Relaxed structures: P63/mmc Ti(0001) on R-3c CaCO3(0001)

6 cells of Ti(0001) on 2 of CaCO3(0001), with [1-100] along [11-20]; the film is strained by −1.4% and −1.4% in the plane and +0.9% along its normal. The learned potential PET-MAD placed the film on the substrate, for up to three pairs of terminations. DFT then relaxed up to 6 Å on each side of the interface, with the rest of the substrate held and the rest of the film rigid, and the same atoms of each slab alone.

The interface (C14Ca14O42Ti30), relaxed in r2SCAN+rVV10:
100
Lattice="-2.5032 4.3357 0 -7.5096 -4.3357 0 0 0 43.2" pbc="T T F"
Ca -2.512 -1.34 7.175
O -5.981 0.97 7.214
O -4.885 -1.711 7.535
O -1.287 1.026 7.69
C -7.143 1.368 7.66
O -3.463 0.592 7.803
C -2.485 1.446 7.769
O -2.8 2.697 7.751
O -7.886 0.553 8.272
Ca -5.26 -0.138 9.134
Ca -9.863 0.068 9.206
O -3.79 -1.524 10.417
O -1.869 -0.382 10.539
O -4.357 1.72 10.488
C -5.002 2.836 10.487
O -8.803 -1.453 10.64
O -6.903 -2.595 10.712
C -7.525 -1.472 10.723
O -6.85 -0.388 10.81
Ca -5.006 -2.89 11.998
Ca -2.503 1.445 11.998
O -5.652 -1.118 13.397
O -8.722 0 13.397
C -5.006 0 13.397
O -3.716 0 13.397
C 0 0 13.397
O -5.652 1.118 13.397
O -0.645 1.118 13.397
O -3.149 3.218 13.397
Ca -7.51 -1.445 14.795
Ca -2.503 -1.445 14.795
O -6.297 -2.89 16.194
C -5.006 -2.89 16.194
O -4.361 -1.773 16.194
O -6.864 0.327 16.194
O -1.858 0.327 16.194
O -3.794 1.445 16.194
C -2.503 1.445 16.194
O -1.858 2.563 16.194
Ca -5.006 0 17.592
Ca 0 0 17.592
O -8.155 -2.563 18.991
C -7.51 -1.445 18.991
O -6.219 -1.445 18.991
C -2.503 -1.445 18.991
O -8.155 -0.327 18.991
O -3.149 -0.327 18.991
O -5.652 1.773 18.991
O -3.716 2.89 18.991
Ca -2.511 1.453 20.338
Ca -7.466 1.464 20.453
O -6.196 -0.117 21.678
C -4.917 0.007 21.678
O -4.379 1.178 21.715
C -7.522 -4.25 21.823
O -6.767 -3.226 21.828
O -4.175 -1.046 21.813
O -2.057 3.224 21.786
O -1.296 0.268 21.918
Ca -4.637 2.916 23.347
Ca -8.15 -2.021 23.437
Ca -5.404 -0.424 24.073
O -7.803 -0.18 24.642
O -2.855 2.207 24.634
O -3.329 -0.048 24.694
O -6.278 1.575 24.656
O -6.073 -2.365 24.772
O -1.163 0.608 24.793
C -2.489 0.954 25.136
C -7.539 1.113 25.101
Ti -8.205 -0.406 26.664
Ti -0.842 0.924 26.732
Ti -3.22 2.467 26.664
Ti -5.958 -1.853 26.813
Ti -3.537 -0.319 26.752
Ti -5.92 1.187 26.797
Ti -6.687 -3.355 29.032
Ti -1.71 -0.442 28.994
Ti -1.639 2.483 29.026
Ti -4.218 -1.817 29.09
Ti -6.69 -0.362 29.082
Ti -4.171 1.089 29.073
Ti -5.857 -1.829 31.38
Ti -8.36 -0.384 31.38
Ti -3.354 -0.384 31.38
Ti -5.857 1.061 31.38
Ti -0.85 1.062 31.38
Ti -3.354 2.507 31.38
Ti -6.696 -3.273 33.759
Ti -4.192 -1.828 33.759
Ti -6.696 -0.383 33.759
Ti -1.689 -0.383 33.759
Ti -4.192 1.062 33.759
Ti -1.689 2.507 33.759
Ti -5.863 -1.829 35.947
Ti -8.367 -0.383 35.947
Ti -3.36 -0.383 35.947
Ti -5.863 1.062 35.947
Ti -0.857 1.062 35.947
Ti -3.36 2.507 35.947

The strained slab of P63/mmc Ti(0001) alone (Ti30), relaxed in r2SCAN+rVV10:
30
Lattice="-2.5032 4.3357 0 -7.5096 -4.3357 0 0 0 22.4" pbc="T T F"
Ti -5.794 -1.791 6.651
Ti -8.298 -0.346 6.651
Ti -3.291 -0.346 6.651
Ti -5.794 1.099 6.651
Ti -0.788 1.099 6.651
Ti -3.291 2.545 6.651
Ti -6.632 -3.229 8.819
Ti -4.129 -1.784 8.819
Ti -6.632 -0.339 8.819
Ti -1.625 -0.339 8.819
Ti -4.129 1.107 8.819
Ti -1.625 2.552 8.819
Ti -5.802 -1.773 11.196
Ti -8.306 -0.328 11.196
Ti -3.299 -0.328 11.196
Ti -5.802 1.117 11.196
Ti -0.796 1.117 11.196
Ti -3.299 2.562 11.196
Ti -6.641 -3.218 13.575
Ti -4.138 -1.773 13.575
Ti -6.641 -0.327 13.575
Ti -1.635 -0.327 13.575
Ti -4.138 1.118 13.575
Ti -1.635 2.563 13.575
Ti -5.809 -1.773 15.764
Ti -8.312 -0.328 15.764
Ti -3.306 -0.328 15.764
Ti -5.809 1.117 15.764
Ti -0.803 1.117 15.764
Ti -3.306 2.563 15.764

The interface (C14Ca14O42Ti30), relaxed in r2SCAN+rVV10:
100
Lattice="-2.5032 4.3357 0 -7.5096 -4.3357 0 0 0 43.2" pbc="T T F"
O -6.296 1.671 6.525
O -7.723 -0.042 6.638
C -7.487 1.228 6.621
O -5.986 -2.305 6.811
Ca -5.353 -0.203 7.582
Ca -7.192 -4.101 7.838
O -1.798 -0.315 8.784
C -2.506 -1.393 8.945
O -4.446 1.788 8.961
O -8.847 -1.484 9.111
O -3.778 -1.274 9.125
C -7.573 -1.455 9.306
O -6.941 -0.341 9.314
O -6.945 -2.558 9.47
Ca -2.572 1.363 10.439
Ca -4.93 -2.81 10.584
O -5.652 -1.118 11.946
O -8.722 0 11.946
C -5.006 0 11.946
O -3.716 0 11.946
C 0 0 11.946
O -5.652 1.118 11.946
O -0.645 1.118 11.946
O -3.149 3.218 11.946
Ca -7.51 -1.445 13.344
Ca -2.503 -1.445 13.344
O -6.297 -2.89 14.743
C -5.006 -2.89 14.743
O -4.361 -1.773 14.743
O -6.864 0.327 14.743
O -1.858 0.327 14.743
O -3.794 1.445 14.743
C -2.503 1.445 14.743
O -1.858 2.563 14.743
Ca -5.006 0 16.141
Ca 0 0 16.141
O -8.155 -2.563 17.54
C -7.51 -1.445 17.54
O -6.219 -1.445 17.54
C -2.503 -1.445 17.54
O -8.155 -0.327 17.54
O -3.149 -0.327 17.54
O -5.652 1.773 17.54
O -3.716 2.89 17.54
Ca -5.006 -2.89 18.938
Ca -2.503 1.445 18.938
O -6.889 -3.202 20.326
O -9.355 -1.096 20.337
O -4.372 -1.119 20.312
O -6.284 0.021 20.317
C -4.999 0.003 20.323
O -1.292 -0.014 20.34
C -0.004 0.008 20.336
O -4.339 1.106 20.345
Ca -7.478 -1.402 21.743
Ca -5.044 2.868 21.717
C -5.022 -2.892 23.114
O -5.586 -1.735 23.11
O -3.058 0.298 23.143
O -8.238 0.376 23.102
O -6.238 1.365 23.105
C -2.497 1.457 23.113
O -1.218 1.541 23.102
O -3.219 2.519 23.115
Ca -4.931 0.021 24.5
Ca -0.116 0.009 24.458
O -6.861 -2.593 25.867
O -8.857 -1.328 25.928
O -6.789 -0.232 25.924
C -7.489 -1.408 26.225
Ti -3.176 -0.165 27.536
Ti -8.383 0.152 27.468
Ti -5.805 1.363 27.491
Ti -3.209 2.818 27.474
Ti -8.312 -2.882 27.576
Ti -5.782 -1.393 27.568
Ti -4.083 1.374 29.672
Ti -6.599 -2.922 29.831
Ti -9.122 -1.465 29.781
Ti -4.081 -1.51 29.767
Ti -1.571 -0.082 29.761
Ti -6.612 -0.021 29.789
Ti -8.268 -2.937 32.149
Ti -5.765 -1.492 32.149
Ti -8.268 -0.047 32.149
Ti -3.262 -0.047 32.149
Ti -5.765 1.398 32.149
Ti -3.262 2.844 32.149
Ti -6.604 -2.937 34.528
Ti -9.107 -1.491 34.528
Ti -4.101 -1.491 34.528
Ti -6.604 -0.046 34.528
Ti -1.598 -0.046 34.528
Ti -4.101 1.399 34.528
Ti -8.275 -2.937 36.716
Ti -5.772 -1.492 36.716
Ti -8.275 -0.046 36.716
Ti -3.269 -0.046 36.716
Ti -5.772 1.399 36.716
Ti -3.269 2.844 36.716
